Relaxed point defects in Nb3AlC2 (P63/mmc)

Each is one defect in a periodic cell, named by the atoms that it adds and removes. Nearby atoms may have rearranged, and its site needn't be the most stable one. Unless it was free, the lattice is the bulk crystal's, which may come from another functional.

One interstitial C atom (Al18C37Nb54), relaxed in r2SCAN with the lattice free:
109
Lattice="4.684 8.1128 0 4.684 -8.1128 0 0 0 -19.1704" pbc="T T T"
Nb 4.685 -2.712 -19.166
Nb 6.246 -0.007 -19.166
Nb 3.124 5.401 -19.166
C 4.686 -4.516 -17.853
C 3.123 -1.808 -17.853
C 1.562 0.894 -17.862
C 4.683 0.894 -17.853
C 7.81 0.894 -17.853
C 3.122 3.596 -17.853
C 4.686 6.305 -17.853
C 6.246 -1.81 -17.847
C 6.246 3.598 -17.843
Nb 4.687 -6.319 -16.626
Nb 3.124 -3.613 -16.619
Nb 6.246 -3.617 -16.618
Nb 1.562 -0.906 -16.626
Nb 4.682 -0.907 -16.618
Nb 7.811 -0.907 -16.618
Nb 3.122 1.794 -16.626
Nb 6.246 1.796 -16.619
Nb 4.685 4.5 -16.619
Al 4.685 -2.712 -14.385
Al 0.008 -0.004 -14.385
Al 3.117 -0.004 -14.385
Al 6.246 -0.008 -14.385
Al 1.562 2.689 -14.385
Al 4.683 2.696 -14.385
Al 7.81 2.696 -14.385
Al 3.123 5.401 -14.385
Al 6.246 5.403 -14.385
Nb 3.124 -3.613 -12.152
Nb 6.246 -3.617 -12.153
Nb 4.682 -0.907 -12.153
Nb 7.811 -0.907 -12.153
Nb 6.246 1.796 -12.152
Nb 4.685 4.5 -12.152
Nb 4.687 -6.319 -12.145
Nb 1.562 -0.906 -12.145
Nb 3.122 1.794 -12.145
C 4.686 -4.516 -10.917
C 3.123 -1.808 -10.917
C 6.246 -1.81 -10.924
C 1.562 0.894 -10.909
C 4.683 0.894 -10.917
C 7.81 0.894 -10.917
C 3.122 3.596 -10.917
C 6.246 3.598 -10.928
C 4.686 6.305 -10.917
Nb 4.685 -2.712 -9.605
Nb 0.005 -0.005 -9.578
Nb 3.12 -0.005 -9.578
Nb 6.246 -0.007 -9.605
Nb 1.562 2.692 -9.578
Nb 4.693 2.701 -9.602
Nb 7.8 2.701 -9.602
Nb 3.124 5.401 -9.605
Nb 6.246 5.392 -9.602
C 4.682 -6.315 -8.255
C 3.122 -3.614 -8.287
C 6.246 -3.612 -8.278
C 1.562 -0.913 -8.255
C 4.686 -0.91 -8.278
C 7.807 -0.91 -8.278
C 3.127 1.797 -8.255
C 6.246 1.797 -8.287
C 4.687 4.499 -8.287
Nb 4.677 -4.504 -7.058
Nb 3.128 -1.823 -7.058
Nb 4.698 0.896 -7.058
Nb 7.795 0.896 -7.058
Nb 3.132 3.608 -7.058
Nb 4.68 6.29 -7.058
Nb 6.246 -1.81 -7.04
Nb 6.246 3.598 -7.043
Nb 1.562 0.894 -6.89
Al 6.246 -5.225 -4.8
Al 4.679 -2.715 -4.8
Al 3.289 -0.103 -4.8
Al 9.204 -0.103 -4.8
Al 6.246 0 -4.8
C 1.562 0.894 -4.8
Al 4.685 2.697 -4.8
Al 7.807 2.697 -4.8
Al 3.13 5.397 -4.8
Al 6.246 5.401 -4.8
Nb 1.562 0.894 -2.71
Nb 6.246 -1.81 -2.56
Nb 6.246 3.598 -2.557
Nb 4.677 -4.504 -2.543
Nb 3.128 -1.823 -2.543
Nb 4.698 0.896 -2.543
Nb 7.795 0.896 -2.543
Nb 3.132 3.608 -2.543
Nb 4.68 6.29 -2.543
C 4.682 -6.315 -1.345
C 3.122 -3.614 -1.313
C 6.246 -3.612 -1.322
C 1.562 -0.913 -1.345
C 4.686 -0.91 -1.322
C 7.807 -0.91 -1.322
C 3.127 1.797 -1.345
C 6.246 1.797 -1.313
C 4.687 4.499 -1.313
Nb 0.005 -0.005 -0.023
Nb 3.12 -0.005 -0.023
Nb 1.562 2.692 -0.023
Nb 4.693 2.701 0.002
Nb 7.8 2.701 0.002
Nb 6.246 5.392 0.002
